Relaxed crystal structures

Al2SnO5 (Pnnm), relaxed in r2SCAN:
{"group": "Pnnm", "cell": {"a": 8.051, "b": 8.446, "c": 5.885}, "sites": [["Al", "4e", 0, 0, 0.2506], ["Al", "4g", 0.1291, 0.3729, 0], ["Sn", "4g", 0.2426, 0.7651, 0], ["O", "4g", 0.057, 0.1413, 0], ["O", "4g", 0.0899, 0.5944, 0], ["O", "4g", 0.4423, 0.6332, 0], ["O", "8h", 0.2282, 0.8963, 0.2676]]}
